Relaxed structures from a DFT study of interstitial N at the prismatic ⟨a⟩ edge dislocation in Co (P63/mmc)

They can include metastable forms and reference structures, such as a clean host or a free molecule. Learned potentials proposed many of the starting structures, and made any amorphous part.

The defect in the dipole's cell (Co648N, net moment 1071.3 μB), relaxed in RPBE with the first 422 atoms held:
649
Lattice="34.2018 0 0 1.196 26.1624 0 0 0 8.156" pbc="T T T"
Co 17.907 1.325 0.001
Co 15.282 1.448 0.001
Co 33.582 1.363 0.001
Co 2.027 1.491 0.001
Co 4.681 1.609 0.001
Co 12.645 1.569 0.001
Co 7.336 1.68 0.001
Co 10.004 1.654 0.001
Co 21.863 3.33 0.001
Co 29.584 3.343 0.001
Co 19.279 3.416 0.001
Co 32.184 3.433 0.001
Co 0.604 3.548 0.001
Co 16.681 3.523 0.001
Co 14.055 3.643 0.001
Co 3.256 3.677 0.001
Co 5.948 3.788 0.001
Co 8.689 3.794 0.001
Co 11.393 3.764 0.001
Co 20.625 5.539 0.001
Co 23.17 5.476 0.001
Co 25.712 5.454 0
Co 28.258 5.478 0
Co 30.814 5.542 0
Co 18.069 5.632 0.001
Co 33.387 5.639 0
Co 15.489 5.74 0.001
Co 1.791 5.756 0
Co 4.462 5.893 0
Co 12.86 5.859 0.001
Co 7.307 5.96 0.001
Co 10.089 5.976 0.001
Co 24.451 7.643 0
Co 26.961 7.641 0
Co 21.945 7.691 0.001
Co 29.471 7.686 0
Co 19.448 7.778 0.001
Co 31.973 7.774 0
Co 16.964 7.889 0.001
Co 34.456 7.896 0.001
Co 14.511 8.026 0.001
Co 2.693 8.055 0.001
Co 12.108 8.194 0.001
Co 5.075 8.252 0.001
Co 7.418 8.374 0.002
Co 9.756 8.363 0.001
Co 25.699 9.824 0
Co 28.177 9.848 0
Co 20.755 9.941 0.001
Co 23.222 9.857 0
Co 30.647 9.928 0
Co 33.101 10.05 0.001
Co 18.301 10.056 0.001
Co 1.332 10.203 0.001
Co 15.864 10.191 0.001
Co 13.442 10.341 0.001
Co 3.75 10.373 0.001
Co 6.172 10.517 0.001
Co 11.025 10.488 0.001
Co 8.597 10.565 0.001
Co 19.579 12.227 0.001
Co 17.148 12.363 0.001
Co 34.24 12.359 0.001
Co 2.466 12.515 0.001
Co 14.72 12.501 0.001
Co 4.905 12.645 0.001
Co 12.286 12.629 0.001
Co 7.365 12.718 0.001
Co 9.833 12.71 0.001
Co 18.404 14.535 0.001
Co 1.202 14.665 0.001
Co 15.973 14.668 0.001
Co 3.648 14.791 0.001
Co 13.531 14.785 0.001
Co 6.114 14.875 0.001
Co 8.594 14.902 0.001
Co 11.071 14.87 0.001
Co 17.246 16.829 0.001
Co 2.369 16.935 0.001
Co 14.794 16.94 0.001
Co 4.845 17.024 0.001
Co 12.322 17.026 0.001
Co 7.337 17.072 0.001
Co 9.833 17.072 0.001
Co 16.109 19.079 0.001
Co 3.535 19.158 0.001
Co 6.054 19.223 0.001
Co 8.577 19.248 0.001
Co 11.097 19.229 0.001
Co 13.61 19.169 0.001
Co 4.732 21.344 0.001
Co 14.95 21.284 0.001
Co 7.291 21.399 0.001
Co 9.845 21.406 0.001
Co 12.396 21.365 0.001
Co 3.377 23.429 0.001
Co 16.319 23.366 0.001
Co 5.975 23.517 0.001
Co 11.141 23.542 0.001
Co 13.726 23.47 0.001
Co 8.561 23.56 0.001
Co 17.711 25.425 0.001
Co 1.986 25.481 0.001
Co 15.089 25.548 0.001
Co 4.62 25.599 0.001
Co 12.473 25.646 0.001
Co 7.243 25.683 0.001
Co 9.857 25.705 0.001
Co 16.566 0.744 2.04
Co 0.731 0.806 2.04
Co 3.376 0.924 2.04
Co 13.939 0.867 2.04
Co 6.025 1.021 2.04
Co 8.662 1.047 2.04
Co 11.309 0.97 2.04
Co 20.552 2.698 2.04
Co 30.901 2.732 2.04
Co 17.96 2.802 2.04
Co 33.513 2.845 2.04
Co 15.352 2.922 2.04
Co 1.942 2.969 2.04
Co 12.724 3.042 2.04
Co 4.597 3.087 2.04
Co 10.064 3.137 2.04
Co 7.308 3.195 2.04
Co 21.884 4.802 2.04
Co 24.435 4.759 2.039
Co 26.988 4.764 2.04
Co 29.547 4.817 2.04
Co 19.329 4.884 2.04
Co 32.116 4.905 2.04
Co 0.498 5.011 2.04
Co 16.766 4.986 2.04
Co 3.113 5.12 2.04
Co 14.178 5.092 2.04
Co 5.794 5.2 2.04
Co 8.76 5.176 2.04
Co 11.54 5.184 2.04
Co 23.183 6.936 2.039
Co 25.704 6.915 2.039
Co 28.227 6.94 2.039
Co 20.671 6.998 2.04
Co 30.746 7.003 2.039
Co 18.172 7.089 2.04
Co 33.251 7.098 2.04
Co 1.523 7.213 2.04
Co 15.695 7.195 2.04
Co 3.937 7.349 2.04
Co 13.263 7.314 2.04
Co 10.896 7.438 2.04
Co 6.281 7.463 2.041
Co 8.582 7.479 2.041
Co 21.96 9.141 2.04
Co 24.448 9.093 2.039
Co 26.944 9.091 2.039
Co 29.437 9.137 2.039
Co 19.489 9.227 2.04
Co 31.914 9.225 2.04
Co 17.037 9.339 2.04
Co 34.367 9.346 2.04
Co 2.593 9.495 2.04
Co 14.605 9.47 2.04
Co 12.192 9.616 2.04
Co 5.001 9.655 2.04
Co 9.791 9.741 2.04
Co 7.399 9.761 2.041
Co 20.752 11.383 2.04
Co 18.31 11.501 2.04
Co 33.081 11.494 2.04
Co 1.31 11.644 2.04
Co 15.879 11.634 2.04
Co 3.734 11.798 2.04
Co 13.454 11.774 2.04
Co 6.161 11.919 2.04
Co 11.028 11.897 2.04
Co 8.596 11.958 2.04
Co 17.136 13.806 2.04
Co 14.705 13.942 2.04
Co 2.472 13.952 2.04
Co 4.911 14.076 2.04
Co 7.362 14.142 2.04
Co 9.819 14.136 2.04
Co 12.267 14.062 2.04
Co 15.982 16.112 2.04
Co 3.635 16.233 2.04
Co 13.528 16.227 2.04
Co 6.105 16.314 2.04
Co 8.584 16.34 2.04
Co 11.061 16.309 2.04
Co 14.834 18.39 2.04
Co 4.811 18.475 2.04
Co 7.321 18.523 2.04
Co 9.83 18.522 2.04
Co 12.336 18.475 2.04
Co 16.21 20.536 2.04
Co 3.465 20.619 2.04
Co 13.654 20.628 2.04
Co 6.022 20.685 2.04
Co 8.568 20.71 2.04
Co 11.11 20.689 2.04
Co 4.695 22.818 2.04
Co 12.416 22.836 2.04
Co 14.999 22.752 2.04
Co 7.276 22.873 2.04
Co 9.846 22.879 2.04
Co 16.37 24.843 2.04
Co 3.33 24.912 2.04
Co 5.953 25.005 2.04
Co 8.555 25.049 2.04
Co 11.148 25.03 2.04
Co 13.756 24.95 2.04
Co 17.907 1.325 4.079
Co 15.282 1.448 4.079
Co 33.582 1.363 4.079
Co 2.027 1.491 4.079
Co 4.681 1.609 4.079
Co 12.645 1.569 4.079
Co 7.336 1.68 4.079
Co 10.004 1.654 4.079
Co 21.863 3.33 4.079
Co 29.584 3.343 4.079
Co 19.279 3.416 4.079
Co 32.184 3.433 4.079
Co 0.604 3.548 4.078
Co 16.681 3.523 4.079
Co 14.055 3.643 4.079
Co 3.256 3.677 4.079
Co 5.948 3.788 4.079
Co 8.689 3.794 4.079
Co 11.393 3.764 4.079
Co 20.625 5.539 4.079
Co 23.17 5.476 4.079
Co 25.712 5.454 4.078
Co 28.258 5.478 4.078
Co 30.814 5.542 4.078
Co 18.069 5.632 4.079
Co 33.387 5.639 4.078
Co 15.489 5.74 4.079
Co 1.791 5.756 4.078
Co 4.462 5.893 4.078
Co 12.86 5.859 4.079
Co 7.307 5.96 4.079
Co 10.089 5.976 4.079
Co 24.451 7.643 4.078
Co 26.961 7.641 4.078
Co 21.945 7.691 4.079
Co 29.471 7.686 4.078
Co 19.448 7.778 4.079
Co 31.973 7.774 4.078
Co 16.964 7.889 4.079
Co 34.456 7.897 4.079
Co 14.511 8.026 4.079
Co 2.693 8.055 4.079
Co 12.108 8.194 4.079
Co 5.075 8.252 4.079
Co 7.418 8.374 4.08
Co 9.756 8.363 4.079
Co 25.699 9.824 4.078
Co 28.177 9.848 4.078
Co 20.755 9.941 4.079
Co 23.222 9.857 4.078
Co 30.647 9.928 4.078
Co 33.101 10.05 4.079
Co 18.301 10.056 4.079
Co 1.332 10.203 4.079
Co 15.864 10.191 4.079
Co 13.442 10.341 4.079
Co 3.75 10.373 4.079
Co 6.172 10.517 4.079
Co 11.025 10.488 4.079
Co 8.597 10.565 4.079
Co 19.579 12.227 4.079
Co 17.148 12.363 4.079
Co 34.24 12.359 4.079
Co 2.466 12.515 4.079
Co 14.72 12.501 4.079
Co 4.905 12.645 4.079
Co 12.286 12.629 4.079
Co 7.365 12.718 4.079
Co 9.833 12.71 4.079
Co 18.404 14.535 4.079
Co 1.202 14.665 4.079
Co 15.973 14.668 4.079
Co 3.648 14.791 4.079
Co 13.531 14.785 4.079
Co 6.114 14.875 4.079
Co 8.594 14.902 4.079
Co 11.071 14.87 4.079
Co 17.246 16.829 4.079
Co 2.369 16.935 4.079
Co 14.794 16.94 4.079
Co 4.845 17.024 4.079
Co 12.322 17.026 4.079
Co 7.337 17.072 4.079
Co 9.833 17.072 4.079
Co 16.109 19.079 4.079
Co 3.535 19.158 4.079
Co 6.054 19.223 4.079
Co 8.577 19.248 4.079
Co 11.097 19.229 4.079
Co 13.61 19.169 4.079
Co 4.732 21.344 4.079
Co 14.95 21.284 4.079
Co 7.291 21.399 4.079
Co 9.845 21.406 4.079
Co 12.396 21.365 4.079
Co 3.377 23.429 4.079
Co 16.319 23.366 4.079
Co 5.975 23.517 4.079
Co 11.141 23.542 4.079
Co 13.726 23.47 4.079
Co 8.561 23.56 4.079
Co 17.711 25.425 4.079
Co 1.986 25.481 4.079
Co 15.089 25.548 4.079
Co 4.62 25.599 4.079
Co 12.473 25.646 4.079
Co 7.243 25.683 4.079
Co 9.857 25.705 4.079
Co 16.566 0.744 6.118
Co 0.731 0.806 6.118
Co 3.376 0.924 6.118
Co 13.939 0.867 6.118
Co 6.025 1.021 6.118
Co 8.662 1.047 6.118
Co 11.309 0.97 6.118
Co 20.552 2.698 6.118
Co 30.901 2.732 6.118
Co 17.96 2.802 6.118
Co 33.513 2.845 6.118
Co 15.352 2.922 6.118
Co 1.942 2.969 6.118
Co 12.724 3.042 6.118
Co 4.597 3.087 6.118
Co 10.064 3.137 6.118
Co 7.308 3.195 6.118
Co 21.884 4.802 6.118
Co 24.435 4.759 6.117
Co 26.988 4.764 6.118
Co 29.547 4.817 6.118
Co 19.329 4.884 6.118
Co 32.116 4.905 6.118
Co 0.498 5.011 6.118
Co 16.766 4.986 6.118
Co 3.113 5.12 6.118
Co 14.178 5.092 6.118
Co 5.794 5.2 6.118
Co 8.76 5.176 6.118
Co 11.54 5.184 6.118
Co 23.183 6.936 6.117
Co 25.704 6.915 6.117
Co 28.227 6.94 6.117
Co 20.671 6.998 6.118
Co 30.746 7.003 6.117
Co 18.172 7.089 6.118
Co 33.251 7.098 6.118
Co 1.523 7.213 6.118
Co 15.695 7.195 6.118
Co 3.937 7.349 6.118
Co 13.263 7.314 6.118
Co 10.896 7.438 6.118
Co 6.281 7.463 6.119
Co 8.582 7.479 6.119
Co 21.96 9.141 6.118
Co 24.448 9.093 6.117
Co 26.944 9.091 6.117
Co 29.437 9.137 6.117
Co 19.489 9.227 6.118
Co 31.914 9.225 6.118
Co 17.037 9.339 6.118
Co 34.367 9.346 6.118
Co 2.593 9.495 6.118
Co 14.605 9.47 6.118
Co 12.192 9.616 6.118
Co 5.001 9.655 6.118
Co 9.791 9.741 6.118
Co 7.399 9.761 6.119
Co 20.752 11.383 6.118
Co 18.31 11.501 6.118
Co 33.081 11.494 6.118
Co 1.31 11.644 6.118
Co 15.879 11.634 6.118
Co 3.734 11.798 6.118
Co 13.454 11.774 6.118
Co 6.161 11.919 6.118
Co 11.028 11.897 6.118
Co 8.596 11.958 6.118
Co 17.136 13.806 6.118
Co 14.705 13.942 6.118
Co 2.472 13.952 6.118
Co 4.911 14.076 6.118
Co 7.362 14.142 6.118
Co 9.819 14.136 6.118
Co 12.267 14.062 6.118
Co 15.982 16.112 6.118
Co 3.635 16.233 6.118
Co 13.528 16.227 6.118
Co 6.105 16.314 6.118
Co 8.584 16.34 6.118
Co 11.061 16.309 6.118
Co 14.834 18.39 6.118
Co 4.811 18.475 6.118
Co 7.321 18.523 6.118
Co 9.83 18.522 6.118
Co 12.336 18.475 6.118
Co 16.21 20.536 6.118
Co 3.465 20.619 6.118
Co 13.654 20.628 6.118
Co 6.022 20.685 6.118
Co 8.568 20.71 6.118
Co 11.11 20.689 6.118
Co 4.695 22.818 6.118
Co 12.416 22.836 6.118
Co 14.999 22.752 6.118
Co 7.276 22.873 6.118
Co 9.846 22.879 6.118
Co 16.37 24.843 6.118
Co 3.33 24.912 6.118
Co 5.953 25.005 6.118
Co 8.555 25.049 6.118
Co 11.148 25.03 6.118
Co 13.756 24.95 6.118
Co 23.128 1.141 0.001
Co 25.722 1.113 0.001
Co 20.514 1.227 0.001
Co 28.322 1.154 0.001
Co 30.949 1.252 0.001
Co 24.434 3.286 0
Co 27.002 3.29 0.001
Co 24.462 12.026 0
Co 26.919 12.012 0
Co 22.015 12.107 0
Co 29.374 12.076 0
Co 31.813 12.2 0
Co 25.686 14.193 0
Co 28.126 14.22 0
Co 23.253 14.269 0
Co 30.558 14.344 0
Co 20.83 14.4 0
Co 32.976 14.513 0.001
Co 24.492 16.421 0
Co 26.895 16.373 -0.001
Co 29.305 16.468 0
Co 22.095 16.562 0
Co 19.679 16.7 0.001
Co 31.701 16.659 0
Co 34.124 16.813 0.001
Co 25.713 18.585 0.001
Co 23.405 18.766 0
Co 30.373 18.816 0.001
Co 21.019 18.857 0.001
Co 32.779 18.947 0.001
Co 18.586 18.972 0.001
Co 1.038 19.064 0.001
N 26.92 20.089 0.002
Co 22.681 21.004 0.001
Co 25.244 20.975 0.002
Co 28.608 20.967 0.002
Co 31.184 21.047 0.001
Co 20.078 21.08 0.001
Co 17.507 21.183 0.001
Co 33.789 21.153 0.001
Co 2.166 21.259 0.001
Co 26.933 22.961 0
Co 21.527 23.148 0.001
Co 24.157 23.084 0.001
Co 29.695 23.099 0.001
Co 32.341 23.199 0.001
Co 18.916 23.251 0.001
Co 34.968 23.318 0.001
Co 25.606 25.12 0.001
Co 28.242 25.13 0.001
Co 22.945 25.224 0.001
Co 30.907 25.249 0.001
Co 20.326 25.312 0.001
Co 33.549 25.359 0.001
Co 21.8 0.528 2.042
Co 24.419 0.462 2.04
Co 27.031 0.476 2.039
Co 19.185 0.625 2.041
Co 29.658 0.565 2.041
Co 32.292 0.681 2.04
Co 23.138 2.625 2.04
Co 25.718 2.604 2.04
Co 28.303 2.643 2.04
Co 23.21 11.296 2.039
Co 25.686 11.261 2.039
Co 28.168 11.284 2.039
Co 30.637 11.365 2.039
Co 26.917 13.437 2.039
Co 21.997 13.542 2.04
Co 24.446 13.453 2.039
Co 29.383 13.504 2.039
Co 31.823 13.639 2.04
Co 19.564 13.669 2.04
Co 34.249 13.798 2.04
Co 25.687 15.59 2.037
Co 28.123 15.623 2.037
Co 23.261 15.686 2.041
Co 20.844 15.833 2.039
Co 30.546 15.775 2.042
Co 18.42 15.979 2.04
Co 32.96 15.952 2.04
Co 1.187 16.108 2.04
Co 24.539 17.812 2.033
Co 29.237 17.887 2.038
Co 22.183 17.985 2.032
Co 19.774 18.144 2.041
Co 31.608 18.098 2.038
Co 17.318 18.278 2.04
Co 34.038 18.261 2.041
Co 2.312 18.386 2.04
Co 26.949 20.208 1.977
Co 21.386 20.31 2.038
Co 18.777 20.426 2.04
Co 32.498 20.402 2.04
Co 35.097 20.522 2.04
Co 22.853 22.417 2.04
Co 25.54 22.38 2.038
Co 28.339 22.39 2.043
Co 20.208 22.528 2.041
Co 31.028 22.485 2.04
Co 17.593 22.646 2.04
Co 33.676 22.614 2.041
Co 2.095 22.729 2.04
Co 24.258 24.527 2.046
Co 26.93 24.479 2.038
Co 21.619 24.609 2.041
Co 29.598 24.559 2.042
Co 18.99 24.723 2.04
Co 32.252 24.673 2.041
Co 34.897 24.799 2.04
Co 26.885 17.746 2.068
Co 24.085 20.197 2.104
Co 29.841 20.263 2.072
Co 23.128 1.136 4.079
Co 25.722 1.113 4.079
Co 20.518 1.22 4.079
Co 28.323 1.154 4.079
Co 30.947 1.248 4.079
Co 24.434 3.286 4.079
Co 27.003 3.29 4.079
Co 24.462 12.027 4.078
Co 26.919 12.015 4.078
Co 22.015 12.107 4.079
Co 29.373 12.078 4.078
Co 31.812 12.203 4.078
Co 25.687 14.199 4.078
Co 28.124 14.229 4.078
Co 23.256 14.273 4.078
Co 20.829 14.397 4.079
Co 30.551 14.354 4.078
Co 32.975 14.513 4.079
Co 24.5 16.428 4.078
Co 26.89 16.379 4.077
Co 29.285 16.494 4.078
Co 22.093 16.555 4.078
Co 19.68 16.699 4.079
Co 31.695 16.66 4.079
Co 34.12 16.813 4.079
Co 23.393 18.71 4.079
Co 25.714 18.688 4.076
Co 28.016 18.697 4.078
Co 30.357 18.795 4.078
Co 21.025 18.855 4.079
Co 32.766 18.946 4.079
Co 18.587 18.972 4.079
Co 1.035 19.064 4.079
Co 22.698 20.982 4.079
Co 25.526 20.988 4.08
Co 28.451 20.968 4.08
Co 31.173 21.038 4.079
Co 20.084 21.077 4.079
Co 17.508 21.183 4.079
Co 33.785 21.151 4.079
Co 2.165 21.258 4.079
Co 24.194 23.024 4.079
Co 26.954 22.975 4.079
Co 21.537 23.134 4.079
Co 29.68 23.07 4.079
Co 18.918 23.25 4.079
Co 32.336 23.193 4.079
Co 34.967 23.317 4.079
Co 25.608 25.117 4.079
Co 28.248 25.137 4.079
Co 22.958 25.2 4.079
Co 30.901 25.236 4.079
Co 20.33 25.307 4.079
Co 33.547 25.356 4.079
Co 21.8 0.528 6.116
Co 24.419 0.462 6.118
Co 27.031 0.476 6.118
Co 19.185 0.625 6.117
Co 29.658 0.565 6.117
Co 32.292 0.681 6.118
Co 23.138 2.625 6.117
Co 25.718 2.604 6.118
Co 28.303 2.643 6.118
Co 23.21 11.296 6.117
Co 25.686 11.261 6.117
Co 28.168 11.284 6.117
Co 30.636 11.365 6.117
Co 26.917 13.437 6.117
Co 21.997 13.542 6.117
Co 24.446 13.453 6.117
Co 29.383 13.504 6.117
Co 31.823 13.639 6.117
Co 19.564 13.669 6.118
Co 34.249 13.798 6.118
Co 25.687 15.589 6.119
Co 28.123 15.623 6.118
Co 23.261 15.686 6.116
Co 20.844 15.833 6.118
Co 30.546 15.774 6.114
Co 18.42 15.979 6.118
Co 32.96 15.952 6.118
Co 1.187 16.108 6.118
Co 26.885 17.746 6.088
Co 24.539 17.812 6.122
Co 29.236 17.886 6.118
Co 22.183 17.985 6.125
Co 19.774 18.144 6.117
Co 31.607 18.098 6.12
Co 17.318 18.278 6.118
Co 34.038 18.261 6.117
Co 2.312 18.386 6.118
Co 24.085 20.197 6.053
Co 21.386 20.31 6.12
Co 29.842 20.262 6.087
Co 18.777 20.426 6.118
Co 32.498 20.402 6.119
Co 35.097 20.522 6.118
Co 22.853 22.418 6.117
Co 25.54 22.381 6.121
Co 28.339 22.391 6.116
Co 20.208 22.529 6.117
Co 31.027 22.485 6.119
Co 17.593 22.646 6.118
Co 33.676 22.614 6.118
Co 2.095 22.728 6.118
Co 24.258 24.527 6.113
Co 26.93 24.479 6.121
Co 21.619 24.609 6.117
Co 29.598 24.559 6.116
Co 18.99 24.723 6.118
Co 32.252 24.673 6.118
Co 34.897 24.798 6.118
Co 26.949 20.207 6.181
Co 28.063 18.58 8.152
